Relaxed surfaces of ZrB12 (Fm-3m)

Miller indices refer to the conventional cell with roughly a = 7.4 Å. A slab's termination, or an adsorbate's site, needn't be the most stable one. Unless it was free, the lattice is the bulk crystal's, which may come from another functional.

A (100) slab (72 B and 6 Zr atoms), relaxed in r2SCAN with the first 26 atoms held:
78
Lattice="7.3928 0 0 0 7.3928 0 0 0 24.8351" pbc="T T F"
B 1.254 0 11.196
B 6.139 0 11.196
B 0 1.254 11.196
B 3.696 2.442 11.196
B 2.442 3.696 11.196
B 4.95 3.696 11.196
B 3.696 4.95 11.196
B 0 6.139 11.196
B 2.442 0 12.385
B 4.95 0 12.385
B 3.696 1.254 12.385
B 0 2.442 12.385
B 1.254 3.696 12.385
B 6.139 3.696 12.385
B 0 4.95 12.385
B 3.696 6.139 12.385
Zr 0 0 13.639
B 2.442 1.254 13.639
B 4.95 1.254 13.639
B 1.254 2.442 13.639
B 6.139 2.442 13.639
Zr 3.696 3.696 13.639
B 1.254 4.95 13.639
B 6.139 4.95 13.639
B 2.442 6.139 13.639
B 4.95 6.139 13.639
B 2.861 0 7.679
B 4.532 0 7.679
B 3.696 1.39 7.69
B 0 2.308 7.679
B 0.838 3.696 7.672
B 6.554 3.696 7.672
B 0 5.085 7.679
B 3.696 6.003 7.69
B 0 0.937 8.522
B 3.696 2.767 8.52
B 3.696 4.626 8.52
B 0 6.456 8.522
B 1.452 0 8.683
B 5.941 0 8.683
B 2.239 3.696 8.681
B 5.154 3.696 8.681
B 1.24 1.256 9.918
B 6.153 1.256 9.918
B 2.456 2.443 9.919
B 4.937 2.443 9.919
B 2.456 4.949 9.919
B 4.937 4.949 9.919
B 1.24 6.136 9.918
B 6.153 6.136 9.918
Zr 3.696 0 10.205
Zr 0 3.696 10.19
B 2.383 0 14.912
B 5.009 0 14.912
B 3.696 1.204 14.891
B 0 2.382 14.912
B 1.201 3.696 14.884
B 6.192 3.696 14.884
B 0 5.011 14.912
B 3.696 6.188 14.891
B 3.696 2.435 16.002
B 2.419 3.696 16.004
B 4.974 3.696 16.004
B 3.696 4.958 16.002
B 1.346 0 16.332
B 6.047 0 16.332
B 0 1.338 16.322
B 0 6.055 16.322
Zr 3.696 0 17.025
Zr 0 3.696 17.024
B 1.512 1.519 17.153
B 5.881 1.519 17.153
B 1.512 5.874 17.153
B 5.881 5.874 17.153
B 2.685 2.699 17.394
B 4.707 2.699 17.394
B 2.685 4.694 17.394
B 4.707 4.694 17.394

A (311) slab (60 B and 5 Zr atoms), relaxed in r2SCAN with the first 21 atoms held:
65
Lattice="5.2275 0 0 -2.6137 8.6688 0 0 0 25.4284" pbc="T T F"
B -0.84 7.093 11.241
B 0.84 7.093 11.241
B 0 0.028 11.998
B 0.887 2.885 11.958
B 4.341 2.885 11.958
B -1.727 5.756 11.998
B 1.727 5.756 11.998
Zr 2.614 0.788 12.356
B 0 1.548 12.714
B -0.887 4.489 12.714
B 0.887 4.489 12.714
B -1.727 7.36 12.754
B 1.727 7.36 12.754
B 1.773 3.152 13.47
B 3.454 3.152 13.47
B 0.887 1.815 14.227
B 4.341 1.815 14.227
B 0 4.756 14.227
B -0.887 7.613 14.187
B 0.887 7.613 14.187
Zr 2.614 5.516 14.585
B -0.937 4.778 7.529
B 3.575 1.87 7.58
B 2.001 2.375 7.602
B 0.621 5.181 7.725
B -0.136 7.841 7.798
B 3.255 3.562 7.946
Zr 5.088 0.051 8.138
B 2.387 0.781 8.187
B 1.021 6.712 8.175
B 1.535 3.823 8.313
B -0.721 6.338 8.272
B 0.827 2.342 8.997
B 4.385 2.39 9.007
B 3.426 1.065 9.745
B 2.591 3.991 9.741
B -1.643 6.718 9.725
B 1.822 6.904 9.704
B 1.643 1.007 9.782
Zr -0.015 4.722 10.261
B -1.795 8.368 10.449
B 1.735 2.608 10.532
B 3.502 2.691 10.497
B 2.588 5.49 10.487
B 1.674 8.467 10.504
B 1.71 0.552 14.939
B 0.941 3.476 14.943
B 3.494 0.547 15.049
B -0.856 3.382 14.991
B 0.038 6.268 14.981
B 1.821 7.831 15.694
B -1.729 7.886 15.747
B 1.855 3.861 16.314
B 3.503 3.413 16.498
B -0.939 6.4 16.461
B 2.422 0.868 16.552
Zr -0.068 1.611 16.602
B 0.8 6.662 16.763
B -0.489 7.858 17.06
B 1.055 8.428 17.122
B 3.382 5.152 17.199
B 2.21 2.468 17.253
B 1.716 5.306 17.348
B -0.601 3.961 17.617
B 1.003 3.623 17.792

A (331) slab (84 B and 7 Zr atoms), relaxed in r2SCAN with the first 34 atoms held:
91
Lattice="5.2275 0 0 2.6137 11.393 0 0 0 27.1447" pbc="T T F"
B 1.773 4.797 11.74
B 3.454 4.797 11.74
B 2.614 8.588 11.71
B 2.614 1.006 11.77
B 4.341 6.221 12.315
B 6.114 6.221 12.315
B 3.5 10.012 12.285
B 6.954 10.012 12.285
Zr 5.227 1.199 12.588
B 0.887 3.78 12.891
B 4.341 3.78 12.891
B 3.5 7.57 12.861
B 6.954 7.57 12.861
B 2.614 1.392 13.406
B 4.387 8.994 13.436
B 6.068 8.994 13.436
B 5.227 5.204 13.466
B 1.727 2.816 13.981
B 3.5 2.816 13.981
B 3.5 10.419 14.011
B 6.954 10.419 14.011
Zr 2.614 5.397 14.284
B 1.727 0.375 14.557
B 3.5 0.375 14.557
B 3.5 7.977 14.587
B 6.954 7.977 14.587
B 0.84 1.799 15.132
B 4.387 1.799 15.132
B 5.227 5.589 15.102
B 2.614 9.401 15.162
B 1.727 3.223 15.707
B 3.5 3.223 15.707
B 4.341 7.013 15.677
B 6.114 7.013 15.677
Zr 0.193 0.11 7.832
B 4.505 2.453 7.932
B 0.87 2.622 7.945
B 2.495 0.143 8.286
B 5.172 3.811 8.49
B 4.622 7.693 8.655
B 6.221 8.022 8.684
B 7.182 9.335 8.718
B 3.551 1.422 8.848
B 1.834 1.633 8.875
B 3.599 9.15 8.978
B 6.23 10.699 9.317
Zr 2.612 4.073 9.368
B 3.481 6.762 9.361
B 1.814 6.667 9.457
B 4.469 10.5 9.54
B 5.171 4.446 10.01
B 2.457 8.212 10.002
B 0.949 0.59 10.058
B 4.477 0.604 10.102
B 1.769 2.05 10.617
B 3.53 2.011 10.625
B 6.137 5.779 10.573
B 4.347 5.873 10.584
Zr 5.202 8.47 11.098
B 0.889 3.396 11.157
B 4.341 3.378 11.16
B 4.377 10.963 11.23
B 6.133 10.952 11.157
Zr 5.217 9.599 15.823
B 3.465 0.668 16.221
B 1.7 0.796 16.289
B 4.294 4.643 16.256
B 6.114 4.597 16.259
B 2.739 2.136 16.821
B 2.607 9.821 16.775
B 3.46 6.104 17.048
B 1.734 6.099 17.145
B 3.429 11.216 17.343
B 6.84 11.079 17.358
Zr 5.155 2.426 17.523
B 4.307 7.586 17.506
B 6.08 7.693 17.458
B 6.203 4.735 18.049
B 6.814 9.176 18.005
B 4.389 4.938 18.079
B 5.461 6.301 18.136
B 3.506 9.04 18.075
B 3.087 2.191 18.567
B 3.435 3.845 18.834
B 4.147 10.408 18.84
B 5.934 10.482 18.817
B 4.12 0.595 19.001
B 0.636 0.492 19.089
B 1.815 3.469 19.056
B 2.411 0.417 19.398
B 1.519 1.893 19.369

A (211) slab (84 B and 7 Zr atoms), relaxed in r2SCAN with the first 29 atoms held:
91
Lattice="5.2275 0 0 0 12.8046 0 0 0 25.105" pbc="T T F"
B 2.614 4.954 11.03
B 0.887 9.222 11.057
B 4.341 9.222 11.057
B 1.727 7.85 11.542
B 3.5 7.85 11.542
B 0 12.119 11.569
B 0.887 2.134 12.027
B 4.341 2.134 12.027
Zr 2.614 0 12.054
B 0.84 6.402 12.054
B 4.387 6.402 12.054
B 0.887 10.671 12.081
B 4.341 10.671 12.081
B 0 0.686 12.539
B 1.727 4.954 12.566
B 3.5 4.954 12.566
B 0.887 3.582 13.051
B 4.341 3.582 13.051
B 2.614 7.85 13.078
B 1.727 10.671 13.536
B 3.5 10.671 13.536
B 1.773 2.134 13.563
B 3.454 2.134 13.563
B 1.727 6.402 13.59
B 3.5 6.402 13.59
Zr 0 8.536 13.563
B 2.614 9.222 14.048
B 0.887 0.686 14.075
B 4.341 0.686 14.075
B 3.333 11.683 7.505
B 1.708 1.812 7.575
B 3.279 2.305 7.721
B 3.757 6.739 7.701
Zr 0.126 0.035 7.847
B 1.083 4.97 7.78
B 2.152 6.306 7.759
B 2.072 10.827 7.844
B 2.855 0.57 7.96
B 4.65 5.024 8.081
B 1.973 3.488 8.169
B 3.7 3.677 8.546
B 4.968 7.772 8.458
B 0.86 10.631 8.929
B 4.219 10.835 8.854
B 0.939 6.535 8.997
B 4.446 2.143 9.056
B 0.889 2.177 9.058
B 4.454 6.352 9.215
Zr 2.632 8.48 9.229
B 5.06 9.251 9.382
B 1.806 0.708 9.505
B 3.575 0.718 9.607
B 2.587 3.614 9.991
B 0.926 12.111 10.023
B 4.387 12.138 10.056
B 1.738 6.42 10.516
B 1.783 10.66 10.535
B 3.481 10.664 10.498
B 1.749 2.17 10.565
B 3.501 2.173 10.585
B 3.52 6.364 10.574
Zr 5.187 4.228 10.672
B 5.216 3.593 14.606
B 1.685 12.11 14.555
B 3.472 12.099 14.603
Zr 2.595 4.172 14.895
B 0.823 6.35 14.966
B 4.391 2.118 15.127
B 0.937 2.198 15.123
B 4.308 6.498 15.071
B 4.39 10.627 15.059
B 0.839 10.676 15.105
B 0.052 4.964 15.608
B 1.563 9.106 15.58
B 3.31 9.294 15.948
B 0.565 7.736 15.977
B 2.439 12.104 16.165
Zr 5.121 0.07 16.334
B 4.095 7.805 16.362
B 2.049 10.431 16.447
B 1.832 2.382 16.65
B 1.482 6.231 16.566
B 3.19 6.401 16.632
B 3.635 10.905 16.589
B 3.573 2.037 16.663
B 2.454 0.825 16.834
B 4.056 4.896 17.05
B 4.79 6.477 17.277
B 3.162 3.456 17.401
B 0.488 5.024 17.403
B 1.599 3.842 17.673

A (311) slab (120 B and 10 Zr atoms), relaxed in r2SCAN:
130
Lattice="9.0542 0 0 3.0181 10.0098 0 0 0 26.145" pbc="T T F"
B 3.701 5.9 7.681
B 3.637 7.537 7.81
B 2.907 9.041 7.996
B 0.42 0.633 8.15
B 4.514 4.403 8.24
B 8.953 7.84 8.24
B 7.722 3.532 8.288
B 2.06 5.809 8.328
B 6.688 2.26 8.474
B 1.681 4.174 8.535
B 8.891 9.454 8.509
B 8.53 2.03 8.629
B 5.969 9.01 8.552
Zr 4.329 1.332 8.712
B 10.439 8.618 8.68
B 1.945 0.269 8.853
B 3.16 3.496 8.9
B 6.116 3.898 8.873
B 7.508 8.445 8.915
Zr 5.739 6.453 8.97
B 4.438 8.515 9.016
B 9.18 3.714 9.149
B 10.068 6.911 9.05
B 3.415 5.203 9.254
B 7.788 4.902 9.388
B 8.293 6.634 9.377
B 7.388 1.464 9.895
B 9.844 9.848 9.88
B 6.024 2.63 10.183
B 8.109 9.434 10.346
B 2.464 0.94 10.374
B 8.946 2.443 10.404
B 2.987 2.669 10.402
B 10.613 7.88 10.43
B 7.471 7.701 10.51
B 6.561 4.305 10.586
B 3.978 6.019 10.636
B 4.486 7.731 10.55
B 8.291 4.03 10.929
Zr 1.689 5.09 11.02
B 9.1 7.223 11.046
Zr 3.123 9.827 11.035
B 4.052 0.559 11.097
B 1.433 2.114 11.144
B 4.577 2.22 11.058
B 7.415 2.535 11.27
B 5.566 5.525 11.308
B 6.036 7.243 11.268
B 2.959 7.345 11.275
B 9.568 8.953 11.296
B 2.546 0.068 11.929
B 3.618 3.407 11.95
B 4.057 5.048 12.104
B 5.062 8.472 12.077
B 8.635 4.714 12.491
B 9.085 6.406 12.529
B 4.579 1.36 12.65
B 2 3.018 12.574
B 1.517 1.316 12.747
B 7.478 1.526 12.692
B 2.998 6.353 12.735
B 10.111 9.787 12.682
B 6.028 6.375 12.807
B 3.477 8.089 12.801
Zr 7.606 8.502 12.923
Zr 5.975 3.783 13.222
B 10.105 4.196 13.344
B 7.554 5.91 13.338
B 9.047 0.959 13.398
B 10.583 5.932 13.41
B 3.086 0.749 13.453
B 5.984 0.915 13.495
B 3.471 2.498 13.463
B 4.497 5.879 13.616
B 11.581 9.267 13.571
B 4.946 7.571 13.654
B 9.524 7.237 14.041
B 8.519 3.812 14.068
B 8.017 2.207 14.216
B 9.963 8.878 14.195
B 4.013 3.331 14.849
B 8.015 6.759 14.837
B 1.568 4.94 14.87
B 7.545 5.042 14.877
B 6.167 9.75 14.875
B 0.076 0.161 15.001
B 6.511 1.716 15.048
B 5.986 0.055 15.087
Zr 1.404 2.457 15.11
B 4.482 5.062 15.099
Zr 2.838 7.195 15.125
B 5.29 8.255 15.216
B 9.603 6.266 15.509
B 6.111 4.584 15.635
B 9.096 4.554 15.595
B 7.021 7.98 15.559
B 2.968 4.405 15.715
B 10.595 9.615 15.743
B 4.636 9.842 15.741
B 8.099 1.335 15.771
B 5.473 2.851 15.799
B 7.557 9.654 15.962
B 3.175 0.811 16.25
B 3.738 2.437 16.265
B 5.288 5.651 16.768
B 5.793 7.382 16.757
B 10.166 7.082 16.891
B 4.402 8.571 16.996
B 9.143 3.77 17.129
B 3.513 5.374 17.095
B 6.073 3.84 17.23
Zr 7.842 5.832 17.175
B 10.421 8.789 17.245
B 8.618 2.006 17.292
B 7.465 8.387 17.272
Zr 6.234 0.943 17.433
B 2.033 0.245 17.516
B 3.143 3.667 17.465
B 4.69 2.831 17.636
B 7.613 3.275 17.593
B 2.846 8.111 17.61
B 3.876 0.015 17.671
B 2.467 6.476 17.817
B 4.629 4.445 17.905
B 9.068 7.882 17.905
B 5.86 8.753 17.857
B 1.089 1.641 17.995
B 1.62 3.243 18.149
B 9.944 4.748 18.335
B 9.88 6.385 18.464
